Relaxed surfaces of CaCuSi2 (Cmcm)

Miller indices refer to the conventional cell with roughly a = 4.1 Å, b = 17.4 Å, c = 3.9 Å. A slab's termination, or an adsorbate's site, needn't be the most stable one. Unless it was free, the lattice is the bulk crystal's, which may come from another functional.

A (010) slab with Ca2Si2 beyond the crystal's formula (4 Ca, 2 Cu and 6 Si atoms), relaxed in r2SCAN:
12
Lattice="3.8987 0 0 0 4.1056 0 0 0 27.4391" pbc="T T F"
Ca 0.975 0 7.823
Si 2.924 2.053 8.64
Si 0.975 2.053 10.023
Ca 2.924 0 11.18
Cu 0.975 2.053 12.374
Si 0.975 0 13.694
Si 2.924 2.053 13.745
Cu 2.924 0 15.065
Ca 0.975 2.053 16.259
Si 2.924 0 17.416
Si 0.975 0 18.799
Ca 2.924 2.053 19.616

A (010) slab (6 Ca, 6 Cu and 12 Si atoms), relaxed in r2SCAN:
24
Lattice="4.1056 0 0 0 7.7974 0 0 0 27.4391" pbc="T T F"
Ca 0 2.954 7.684
Si 2.053 4.906 8.511
Si 2.053 1.025 8.591
Cu 0 6.129 8.833
Si 2.053 6.867 9.946
Si 2.053 2.942 9.989
Ca 0 0.984 11.13
Ca 0 4.836 11.301
Cu 2.053 6.834 12.34
Cu 2.053 2.927 12.355
Si 2.053 0.992 13.725
Si 0 2.907 13.714
Si 0 6.824 13.684
Si 2.053 4.872 13.755
Cu 0 0.972 15.084
Cu 0 4.862 15.099
Ca 2.053 6.861 16.138
Ca 2.053 2.915 16.309
Si 0 0.957 17.45
Si 0 4.829 17.493
Cu 2.053 5.567 18.606
Si 0 2.874 18.849
Si 0 6.79 18.929
Ca 2.053 0.944 19.755

A (010) slab with Si2 beyond the crystal's formula (6 Ca, 6 Cu and 14 Si atoms), relaxed in r2SCAN:
26
Lattice="3.8987 0 0 0 8.2112 0 0 0 31.1589" pbc="T T F"
Ca 2.924 6.159 8.759
Si 0.975 4.118 9.697
Si 0.975 8.198 9.697
Si 0.975 2.053 11.002
Cu 0.975 6.159 11.197
Si 2.924 4.319 11.26
Si 2.924 7.999 11.26
Cu 2.924 2.054 12.382
Cu 2.924 6.158 12.749
Ca 0.975 4.117 13.738
Ca 0.975 8.2 13.737
Si 2.924 2.053 14.795
Si 2.924 6.159 15.029
Si 0.975 2.052 16.13
Si 0.975 6.159 16.364
Ca 2.924 0.011 17.422
Ca 2.924 4.094 17.421
Cu 0.975 2.053 18.41
Cu 0.975 6.157 18.777
Si 0.975 0.212 19.898
Si 0.975 3.892 19.899
Cu 2.924 2.052 19.962
Si 2.924 6.158 20.157
Si 2.924 0.013 21.462
Si 2.924 4.094 21.462
Ca 0.975 2.052 22.399

A (010) slab with Ca4Si6 beyond the crystal's formula (8 Ca, 4 Cu and 14 Si atoms), relaxed in r2SCAN:
26
Lattice="4.1056 0 0 0 7.7974 0 0 0 32.5173" pbc="T T F"
Si 0 0.977 8.957
Ca 2.053 2.925 9.997
Ca 2.053 6.824 9.997
Si 0 0.975 11.222
Si 0 4.873 11.167
Si 0 2.944 12.543
Si 0 6.803 12.539
Ca 2.053 0.977 13.75
Ca 2.053 4.872 13.701
Cu 0 2.93 14.894
Cu 0 6.819 14.883
Si 2.053 2.931 16.233
Si 2.053 6.815 16.233
Si 0 0.968 16.284
Si 0 4.881 16.285
Cu 2.053 0.969 17.623
Cu 2.053 4.877 17.634
Ca 0 2.922 18.767
Ca 0 6.824 18.817
Si 2.053 0.955 19.974
Si 2.053 4.893 19.978
Si 2.053 2.924 21.296
Si 2.053 6.823 21.35
Ca 0 0.974 22.52
Ca 0 4.872 22.521
Si 2.053 2.921 23.561

A (010) slab with Ca2Si6 beyond the crystal's formula (6 Ca, 4 Cu and 14 Si atoms), relaxed in r2SCAN:
24
Lattice="5.6618 0 0 0.2926 5.6542 0 0 0 27.4391" pbc="T T F"
Ca 3.648 2.12 7.7
Si 0.964 4.947 8.531
Si 0.817 2.12 8.561
Si 3.795 4.947 8.559
Si 2.125 0.671 10.02
Si 5.172 3.57 10.02
Ca 4.987 0.712 11.224
Ca 2.31 3.528 11.224
Cu 2.162 0.705 12.365
Cu 5.135 3.535 12.365
Si 0.817 2.12 13.743
Si 3.648 2.12 13.697
Si 0.964 4.947 13.692
Si 3.795 4.947 13.747
Cu 4.993 0.705 15.074
Cu 2.304 3.535 15.074
Ca 2.156 0.712 16.216
Ca 5.141 3.528 16.216
Si 4.956 0.671 17.419
Si 2.341 3.57 17.419
Si 3.648 2.12 18.879
Si 0.964 4.947 18.88
Si 3.795 4.947 18.908
Ca 0.817 2.12 19.739

A (010) slab with Si4 beyond the crystal's formula (2 Ca, 2 Cu and 8 Si atoms), relaxed in r2SCAN:
12
Lattice="3.8987 0 0 0 4.1056 0 0 0 26.4764" pbc="T T F"
Si 0.975 0 7.356
Si 2.924 0 8.921
Si 0.975 2.053 8.85
Cu 2.924 2.053 10.238
Ca 0.975 0 11.374
Si 2.924 2.053 12.577
Si 0.975 2.053 13.899
Ca 2.924 0 15.103
Cu 0.975 2.053 16.239
Si 0.975 0 17.555
Si 2.924 2.053 17.626
Si 2.924 0 19.12
